Relaxed surfaces of TbNbC2 (R-3m)

Miller indices refer to the conventional cell with roughly a = 3.4 Å, c = 16.2 Å. A slab's termination, or an adsorbate's site, needn't be the most stable one. Unless it was free, the lattice is the bulk crystal's, which may come from another functional.

A (10-14) slab (8 C, 4 Nb and 4 Tb atoms), relaxed in RPBE:
16
Lattice="3.337 0 0 0 6.8382 0 0 0 22.7566" pbc="T T F"
Tb 1.668 1.926 7.713
C 0 3.874 7.746
C 0 0.071 7.932
Nb 1.668 5.369 8.033
C 1.668 5.43 10.088
Nb 0 0.213 10.177
Tb 0 3.535 10.21
C 1.668 1.707 10.25
C 0 0.246 12.506
Tb 1.668 5.257 12.547
Nb 1.668 1.74 12.58
C 0 3.361 12.668
Nb 0 3.422 14.723
C 1.668 1.882 14.825
Tb 0 0.027 15.043
C 1.668 4.917 15.011

A (10-14) slab with H added as an adsorbate (16 C, 1 H, 8 Nb and 8 Tb atoms), relaxed in RPBE with the first 16 atoms held:
33
Lattice="6.674 0 0 0 6.8382 0 0 0 22.7566" pbc="T T F"
Tb 1.668 1.926 6.463
Tb 5.005 1.926 6.463
C 0 3.874 6.496
C 3.337 3.874 6.496
C 0 0.071 6.682
C 3.337 0.071 6.682
Nb 1.668 5.369 6.783
Nb 5.005 5.369 6.783
C 1.668 5.43 8.838
C 5.005 5.43 8.838
Nb 0 0.213 8.927
Nb 3.337 0.213 8.927
C 1.668 1.707 9
C 5.005 1.707 9
Tb 0 3.535 8.96
Tb 3.337 3.535 8.96
C 3.344 0.24 11.269
C 6.667 0.24 11.269
Nb 1.668 1.741 11.338
Nb 5.005 1.729 11.261
Tb 1.669 5.26 11.332
Tb 5.006 5.256 11.282
C 3.343 3.357 11.424
C 6.67 3.357 11.424
Nb 3.403 3.378 13.453
Nb 6.611 3.378 13.453
C 1.667 1.877 13.551
C 5.005 1.9 13.618
C 5.004 4.911 13.74
Tb 3.353 0.039 13.772
Tb 6.658 0.04 13.773
C 1.667 4.955 13.871
H 1.669 5.23 14.971

A (10-14) slab with N added as an adsorbate (16 C, 1 N, 8 Nb and 8 Tb atoms), relaxed in RPBE with the first 16 atoms held:
33
Lattice="6.674 0 0 0 6.8382 0 0 0 22.7566" pbc="T T F"
Tb 1.668 1.926 6.463
Tb 5.005 1.926 6.463
C 0 3.874 6.496
C 3.337 3.874 6.496
C 0 0.071 6.682
C 3.337 0.071 6.682
Nb 1.668 5.369 6.783
Nb 5.005 5.369 6.783
C 1.668 5.43 8.838
C 5.005 5.43 8.838
Nb 0 0.213 8.927
Nb 3.337 0.213 8.927
C 1.668 1.707 9
C 5.005 1.707 9
Tb 0 3.535 8.96
Tb 3.337 3.535 8.96
C 3.351 0.241 11.254
C 6.66 0.241 11.254
Nb 1.669 1.746 11.336
Nb 5.006 1.735 11.304
Tb 1.668 5.259 11.316
Tb 5.005 5.275 11.287
C 3.353 3.371 11.435
C 6.657 3.37 11.435
C 1.669 1.805 13.477
Nb 3.42 3.446 13.5
Nb 6.59 3.446 13.5
C 5.006 1.881 13.575
C 5.006 4.894 13.741
C 1.669 4.873 13.777
Tb 3.347 6.821 13.828
Tb 6.665 6.821 13.828
N 1.669 1.628 14.748

A (10-14) slab with N added as an adsorbate (16 C, 1 N, 8 Nb and 8 Tb atoms), relaxed in RPBE with the first 16 atoms held:
33
Lattice="6.674 0 0 0 6.8382 0 0 0 22.7566" pbc="T T F"
Tb 1.668 1.926 6.463
Tb 5.005 1.926 6.463
C 0 3.874 6.496
C 3.337 3.874 6.496
C 0 0.071 6.682
C 3.337 0.071 6.682
Nb 1.668 5.369 6.783
Nb 5.005 5.369 6.783
C 1.668 5.43 8.838
C 5.005 5.43 8.838
Nb 0 0.213 8.927
Nb 3.337 0.213 8.927
C 1.668 1.707 9
C 5.005 1.707 9
Tb 0 3.535 8.96
Tb 3.337 3.535 8.96
Tb 1.664 5.262 11.249
C 0.003 0.23 11.265
C 3.335 0.235 11.274
Nb 5.007 1.727 11.252
Nb 1.669 1.755 11.314
Tb 5.005 5.262 11.292
C 3.32 3.366 11.407
C 6.653 3.351 11.425
Nb 6.523 3.333 13.473
Nb 3.412 3.362 13.463
C 1.677 1.929 13.582
C 5.018 1.891 13.61
C 5.041 4.876 13.741
Tb 3.368 0.125 13.791
Tb 6.664 0.106 13.802
C 1.994 4.798 14.451
N 1.515 5.644 15.188
